Relaxed surfaces of FeCoV5N7 (P3m1)

Miller indices refer to the conventional cell with roughly a = 2.7 Å, c = 18.1 Å. A slab's termination, or an adsorbate's site, needn't be the most stable one. Unless it was free, the lattice is the bulk crystal's, which may come from another functional.

A (0001) slab (2 Co, 2 Fe, 14 N and 10 V atoms, net moment 6.5 μB), relaxed in r2SCAN with the first 14 atoms held:
28
Lattice="2.7443 0 0 0 4.7532 0 0 0 32.6329" pbc="T T F"
N 0 1.584 12.585
N 1.372 3.961 12.585
V 0 0 13.885
V 1.372 2.377 13.885
N 0 1.584 15.203
N 1.372 3.961 15.203
V 0 0 16.517
V 1.372 2.377 16.517
N 0 1.584 17.828
N 1.372 3.961 17.828
V 0 0 19.15
V 1.372 2.377 19.15
N 0 1.584 20.447
N 1.372 3.961 20.447
N 1.372 0.809 7.713
Fe 0 4.605 8.554
Fe 1.372 2.307 8.722
N 1.372 3.95 9.967
N 0 1.619 10.057
V 0 0 11.232
V 1.372 2.383 11.262
V 0 0.005 21.79
V 1.372 2.375 21.816
N 0 1.575 23.032
N 1.372 3.974 22.95
Co 0 0.021 24.324
Co 1.372 2.435 24.375
N 0 3.209 25.191

A (0001) slab (1 Co, 1 Fe, 7 N and 5 V atoms, net moment 3.2 μB), relaxed in r2SCAN with the first 6 atoms held:
14
Lattice="2.7443 0 0 -1.3721 2.3766 0 0 0 31.3264" pbc="T T F"
V 0 0 12.272
N 0 1.584 13.616
V 0 0 14.916
N 0 1.584 16.234
V 0 0 17.549
N 0 1.584 18.86
Co 0 0 7.304
N 1.372 0.792 8.147
Fe 0 0 9.692
N 0 1.584 11.045
V 0 0 20.186
N 0 1.584 21.447
V 0 0 22.903
N 0 1.584 23.871
